Relaxed surfaces of KRhP2O7 (P21/c)

Miller indices refer to the conventional cell with roughly a = 7.3 Å, b = 10.0 Å, c = 8.2 Å, beta = 106.8°. A slab's termination, or an adsorbate's site, needn't be the most stable one. Unless it was free, the lattice is the bulk crystal's, which may come from another functional.

A (110) slab with H added as an adsorbate (1 H, 8 K, 56 O, 16 P and 8 Rh atoms, net moment 1 μB), relaxed in r2SCAN+rVV10 with the first 63 atoms held:
89
Lattice="8.1879 0 0 2.1221 12.1376 0 0 0 27.6513" pbc="T T F"
O 5.869 7.366 6.621
K 4.565 9.796 6.809
O 5.986 11.921 6.856
K 6.075 3.281 7.7
O 8.229 11.976 7.907
P 5.68 6.997 8.036
P 4.599 0.071 8.108
O 4.432 5.908 8.113
O 1.334 7.468 8.33
O 9.865 9.896 8.404
O 4.347 1.483 8.668
O 7.944 1.7 8.78
O 6.762 6.179 8.751
O 5.152 8.217 8.837
Rh 9.952 11.849 8.862
Rh 8.731 5.759 9.006
O 2.353 5.037 9.162
P 1.529 8.66 9.258
O 6.236 11.172 9.275
O 3.769 11.566 9.331
P 3.81 5.285 9.435
O 1.984 2.465 9.714
O 4.525 3.956 9.671
O 8.053 3.951 9.66
P 0.506 2.566 9.808
O 8.32 8.805 10.092
P 4.969 11.373 10.237
O 2.563 8.536 10.364
Rh 3.826 2.204 10.458
O 4.112 6.188 10.633
Rh 4.526 8.153 10.735
O 9.2 11.965 10.692
O 8.552 6.381 10.834
O 5.755 2.033 11.117
O 4.905 10.134 11.137
O 3.187 0.406 11.181
P 7.871 7.745 11.198
O 8.233 2.027 11.261
O 6.389 7.619 11.269
P 6.909 1.145 11.509
K 6.269 4.753 11.673
O 3.351 3.249 12.19
O 8.552 8.146 12.494
K 2.058 10.224 12.494
K 2.186 5.868 12.657
O 3.881 7.946 12.657
O 6.959 0.705 12.962
K 6.163 11.338 13.478
P 3.401 2.809 13.642
O 2.077 1.927 13.89
O 6.043 8.473 13.882
O 4.555 1.922 14.034
O 7.123 3.548 13.97
O 7.527 5.958 14.015
P 4.561 8.347 13.953
O 3.881 9.711 14.317
Rh 7.906 7.939 14.417
O 3.232 4.126 14.46
O 8.32 9.904 14.519
Rh 6.484 1.751 14.693
O 1.681 7.556 14.788
P 7.463 4.719 14.914
O 4.113 7.287 15.06
P 1.615 1.4 15.346
O 8.317 1.482 15.429
O 2.263 0.005 15.464
O 7.913 12.135 15.493
P 8.633 10.804 15.713
O 6.11 4.937 15.835
O 8.55 4.545 15.932
P 2.715 7.436 15.9
O 10.089 11.061 15.97
Rh 3.708 10.346 16.142
O 7.266 7.868 16.307
O 2.295 2.23 16.434
O 6.018 2.51 16.527
Rh 2.346 4.255 16.474
O 5.673 9.919 16.484
O 2.532 6.255 16.814
O 2.914 8.647 16.813
P 5.615 3.911 16.926
O 8.027 10.168 17.04
P 6.775 9.082 17.138
O 4.197 4.112 17.347
K 4.158 0.632 17.36
K 8.334 6.391 18.126
O 6.458 4.289 18.25
O 6.652 8.681 18.555
H 5.822 4.601 18.904

A (110) slab with H added as an adsorbate (1 H, 8 K, 56 O, 16 P and 8 Rh atoms, net moment 1 μB), relaxed in r2SCAN+rVV10 with the first 63 atoms held:
89
Lattice="8.1879 0 0 2.1221 12.1376 0 0 0 27.6513" pbc="T T F"
O 5.869 7.366 6.621
K 4.565 9.796 6.809
O 5.986 11.921 6.856
K 6.075 3.281 7.7
O 8.229 11.976 7.907
P 5.68 6.997 8.036
P 4.599 0.071 8.108
O 4.432 5.908 8.113
O 1.334 7.468 8.33
O 9.865 9.896 8.404
O 4.347 1.483 8.668
O 7.944 1.7 8.78
O 6.762 6.179 8.751
O 5.152 8.217 8.837
Rh 9.952 11.849 8.862
Rh 8.731 5.759 9.006
O 2.353 5.037 9.162
P 1.529 8.66 9.258
O 6.236 11.172 9.275
O 3.769 11.566 9.331
P 3.81 5.285 9.435
O 1.984 2.465 9.714
O 4.525 3.956 9.671
O 8.053 3.951 9.66
P 0.506 2.566 9.808
O 8.32 8.805 10.092
P 4.969 11.373 10.237
O 2.563 8.536 10.364
Rh 3.826 2.204 10.458
O 4.112 6.188 10.633
Rh 4.526 8.153 10.735
O 9.2 11.965 10.692
O 8.552 6.381 10.834
O 5.755 2.033 11.117
O 4.905 10.134 11.137
O 3.187 0.406 11.181
P 7.871 7.745 11.198
O 8.233 2.027 11.261
O 6.389 7.619 11.269
P 6.909 1.145 11.509
K 6.269 4.753 11.673
O 3.351 3.249 12.19
O 8.552 8.146 12.494
K 2.058 10.224 12.494
K 2.186 5.868 12.657
O 3.881 7.946 12.657
O 6.959 0.705 12.962
K 6.163 11.338 13.478
P 3.401 2.809 13.642
O 2.077 1.927 13.89
O 6.043 8.473 13.882
O 4.555 1.922 14.034
O 7.123 3.548 13.97
O 7.527 5.958 14.015
P 4.561 8.347 13.953
O 3.881 9.711 14.317
Rh 7.906 7.939 14.417
O 3.232 4.126 14.46
O 8.32 9.904 14.519
Rh 6.484 1.751 14.693
O 1.681 7.556 14.788
P 7.463 4.719 14.914
O 4.113 7.287 15.06
P 1.607 1.397 15.335
O 8.311 1.451 15.408
O 2.265 0.021 15.506
O 5.792 -0.001 15.488
P 8.627 10.803 15.719
O 8.661 4.511 15.818
O 6.175 4.921 15.855
P 2.717 7.429 15.891
O 10.085 11.048 15.988
Rh 3.711 10.334 16.147
O 7.287 7.865 16.313
O 2.269 2.272 16.413
O 5.677 9.904 16.408
O 5.99 2.477 16.485
Rh 2.395 4.249 16.478
O 2.543 6.219 16.78
O 2.92 8.627 16.814
P 5.699 3.896 17.024
O 8.007 10.177 17.039
P 6.76 9.083 17.12
O 4.178 4.032 17.231
K 4.207 0.699 17.446
H 1.847 4.201 17.896
O 6.424 4.212 18.273
K 7.987 6.264 18.321
O 6.581 8.711 18.534

A (110) slab (8 K, 56 O, 16 P and 8 Rh atoms), relaxed in r2SCAN+rVV10 with the first 63 atoms held:
88
Lattice="8.1879 0 0 2.1221 12.1376 0 0 0 27.6513" pbc="T T F"
O 5.869 7.366 6.621
K 4.565 9.796 6.809
O 5.986 11.921 6.856
K 6.075 3.281 7.7
O 8.229 11.976 7.907
P 5.68 6.997 8.036
P 4.599 0.071 8.108
O 4.432 5.908 8.113
O 1.334 7.468 8.33
O 9.865 9.896 8.404
O 4.347 1.483 8.668
O 7.944 1.7 8.78
O 6.762 6.179 8.751
O 5.152 8.217 8.837
Rh 9.952 11.849 8.862
Rh 8.731 5.759 9.006
O 2.353 5.037 9.162
P 1.529 8.66 9.258
O 6.236 11.172 9.275
O 3.769 11.566 9.331
P 3.81 5.285 9.435
O 1.984 2.465 9.714
O 4.525 3.956 9.671
O 8.053 3.951 9.66
P 0.506 2.566 9.808
O 8.32 8.805 10.092
P 4.969 11.373 10.237
O 2.563 8.536 10.364
Rh 3.826 2.204 10.458
O 4.112 6.188 10.633
Rh 4.526 8.153 10.735
O 9.2 11.965 10.692
O 8.552 6.381 10.834
O 5.755 2.033 11.117
O 4.905 10.134 11.137
O 3.187 0.406 11.181
P 7.871 7.745 11.198
O 8.233 2.027 11.261
O 6.389 7.619 11.269
P 6.909 1.145 11.509
K 6.269 4.753 11.673
O 3.351 3.249 12.19
O 8.552 8.146 12.494
K 2.058 10.224 12.494
K 2.186 5.868 12.657
O 3.881 7.946 12.657
O 6.959 0.705 12.962
K 6.163 11.338 13.478
P 3.401 2.809 13.642
O 2.077 1.927 13.89
O 6.043 8.473 13.882
O 4.555 1.922 14.034
O 7.123 3.548 13.97
O 7.527 5.958 14.015
P 4.561 8.347 13.953
O 3.881 9.711 14.317
Rh 7.906 7.939 14.417
O 3.232 4.126 14.46
O 8.32 9.904 14.519
Rh 6.484 1.751 14.693
O 1.681 7.556 14.788
P 7.463 4.719 14.914
O 4.113 7.287 15.06
P 1.616 1.388 15.344
O 8.326 1.488 15.436
O 2.257 0.004 15.493
O 7.907 12.136 15.481
P 8.622 10.807 15.716
O 8.662 4.526 15.822
O 6.196 4.921 15.875
P 2.715 7.431 15.894
O 10.079 11.055 15.987
Rh 3.701 10.332 16.145
Rh 2.48 4.243 16.288
O 7.277 7.876 16.312
O 2.366 2.254 16.371
O 5.67 9.916 16.405
O 5.967 2.472 16.484
O 2.568 6.195 16.747
O 2.91 8.623 16.822
P 5.711 3.885 17.043
O 8 10.184 17.038
P 6.753 9.095 17.116
O 4.203 4.115 17.244
K 4.237 0.674 17.451
O 6.446 4.174 18.295
K 7.876 6.294 18.337
O 6.566 8.725 18.531

A (110) slab (8 K, 56 O, 16 P and 8 Rh atoms), relaxed in HSE06+D4 with the first 63 atoms held:
88
Lattice="8.1879 0 0 2.1221 12.1376 0 0 0 27.6513" pbc="T T F"
O 5.869 7.366 6.621
K 4.565 9.796 6.809
O 5.986 11.921 6.856
K 6.075 3.281 7.7
O 8.229 11.976 7.907
P 5.68 6.997 8.036
P 4.599 0.071 8.108
O 4.432 5.908 8.113
O 1.334 7.468 8.33
O 9.865 9.896 8.404
O 4.347 1.483 8.668
O 7.944 1.7 8.78
O 6.762 6.179 8.751
O 5.152 8.217 8.837
Rh 9.952 11.849 8.862
Rh 8.731 5.759 9.006
O 2.353 5.037 9.162
P 1.529 8.66 9.258
O 6.236 11.172 9.275
O 3.769 11.566 9.331
P 3.81 5.285 9.435
O 1.984 2.465 9.714
O 4.525 3.956 9.671
O 8.053 3.951 9.66
P 0.506 2.566 9.808
O 8.32 8.805 10.092
P 4.969 11.373 10.237
O 2.563 8.536 10.364
Rh 3.826 2.204 10.458
O 4.112 6.188 10.633
Rh 4.526 8.153 10.735
O 9.2 11.965 10.692
O 8.552 6.381 10.834
O 5.755 2.033 11.117
O 4.905 10.134 11.137
O 3.187 0.406 11.181
P 7.871 7.745 11.198
O 8.233 2.027 11.261
O 6.389 7.619 11.269
P 6.909 1.145 11.509
K 6.269 4.753 11.673
O 3.351 3.249 12.19
O 8.552 8.146 12.494
K 2.058 10.224 12.494
K 2.186 5.868 12.657
O 3.881 7.946 12.657
O 6.959 0.705 12.962
K 6.163 11.338 13.478
P 3.401 2.809 13.642
O 2.077 1.927 13.89
O 6.043 8.473 13.882
O 4.555 1.922 14.034
O 7.123 3.548 13.97
O 7.527 5.958 14.015
P 4.561 8.347 13.953
O 3.881 9.711 14.317
Rh 7.906 7.939 14.417
O 3.232 4.126 14.46
O 8.32 9.904 14.519
Rh 6.484 1.751 14.693
O 1.681 7.556 14.788
P 7.463 4.719 14.914
O 4.113 7.287 15.06
P 1.605 1.387 15.332
O 8.318 1.468 15.402
O 2.233 0.004 15.501
O 5.8 0.006 15.471
P 8.617 10.81 15.708
O 8.677 4.521 15.791
O 6.208 4.919 15.876
P 2.72 7.428 15.88
O 10.071 11.022 15.999
Rh 3.693 10.325 16.127
Rh 2.474 4.243 16.264
O 7.277 7.894 16.303
O 2.331 2.268 16.357
O 5.639 9.897 16.391
O 5.985 2.479 16.469
O 2.577 6.184 16.716
O 2.921 8.621 16.799
P 5.705 3.882 17.025
O 7.968 10.203 17.02
P 6.74 9.109 17.096
O 4.196 4.092 17.19
K 4.249 0.713 17.454
O 6.417 4.173 18.287
K 7.752 6.339 18.417
O 6.547 8.754 18.512

A (110) slab with H added as an adsorbate (1 H, 8 K, 56 O, 16 P and 8 Rh atoms, net moment 1 μB), relaxed in HSE06+D4 with the first 63 atoms held:
89
Lattice="8.1879 0 0 2.1221 12.1376 0 0 0 27.6513" pbc="T T F"
O 5.869 7.366 6.621
K 4.565 9.796 6.809
O 5.986 11.921 6.856
K 6.075 3.281 7.7
O 8.229 11.976 7.907
P 5.68 6.997 8.036
P 4.599 0.071 8.108
O 4.432 5.908 8.113
O 1.334 7.468 8.33
O 9.865 9.896 8.404
O 4.347 1.483 8.668
O 7.944 1.7 8.78
O 6.762 6.179 8.751
O 5.152 8.217 8.837
Rh 9.952 11.849 8.862
Rh 8.731 5.759 9.006
O 2.353 5.037 9.162
P 1.529 8.66 9.258
O 6.236 11.172 9.275
O 3.769 11.566 9.331
P 3.81 5.285 9.435
O 1.984 2.465 9.714
O 4.525 3.956 9.671
O 8.053 3.951 9.66
P 0.506 2.566 9.808
O 8.32 8.805 10.092
P 4.969 11.373 10.237
O 2.563 8.536 10.364
Rh 3.826 2.204 10.458
O 4.112 6.188 10.633
Rh 4.526 8.153 10.735
O 9.2 11.965 10.692
O 8.552 6.381 10.834
O 5.755 2.033 11.117
O 4.905 10.134 11.137
O 3.187 0.406 11.181
P 7.871 7.745 11.198
O 8.233 2.027 11.261
O 6.389 7.619 11.269
P 6.909 1.145 11.509
K 6.269 4.753 11.673
O 3.351 3.249 12.19
O 8.552 8.146 12.494
K 2.058 10.224 12.494
K 2.186 5.868 12.657
O 3.881 7.946 12.657
O 6.959 0.705 12.962
K 6.163 11.338 13.478
P 3.401 2.809 13.642
O 2.077 1.927 13.89
O 6.043 8.473 13.882
O 4.555 1.922 14.034
O 7.123 3.548 13.97
O 7.527 5.958 14.015
P 4.561 8.347 13.953
O 3.881 9.711 14.317
Rh 7.906 7.939 14.417
O 3.232 4.126 14.46
O 8.32 9.904 14.519
Rh 6.484 1.751 14.693
O 1.681 7.556 14.788
P 7.463 4.719 14.914
O 4.113 7.287 15.06
P 1.604 1.399 15.335
O 8.309 1.462 15.393
O 2.238 0.004 15.47
O 5.806 0.006 15.482
P 8.628 10.808 15.704
O 6.118 4.934 15.831
O 8.556 4.546 15.916
P 2.719 7.435 15.888
O 10.082 11.032 15.974
Rh 3.7 10.342 16.121
O 7.267 7.889 16.295
O 2.265 2.236 16.422
O 6.021 2.516 16.507
Rh 2.345 4.258 16.465
O 5.642 9.902 16.481
O 2.53 6.256 16.798
O 2.925 8.651 16.788
P 5.619 3.911 16.913
O 7.996 10.188 17.021
P 6.765 9.096 17.122
O 4.203 4.104 17.324
K 4.154 0.658 17.354
K 8.322 6.427 18.14
O 6.451 4.286 18.238
O 6.648 8.7 18.539
H 5.807 4.567 18.896
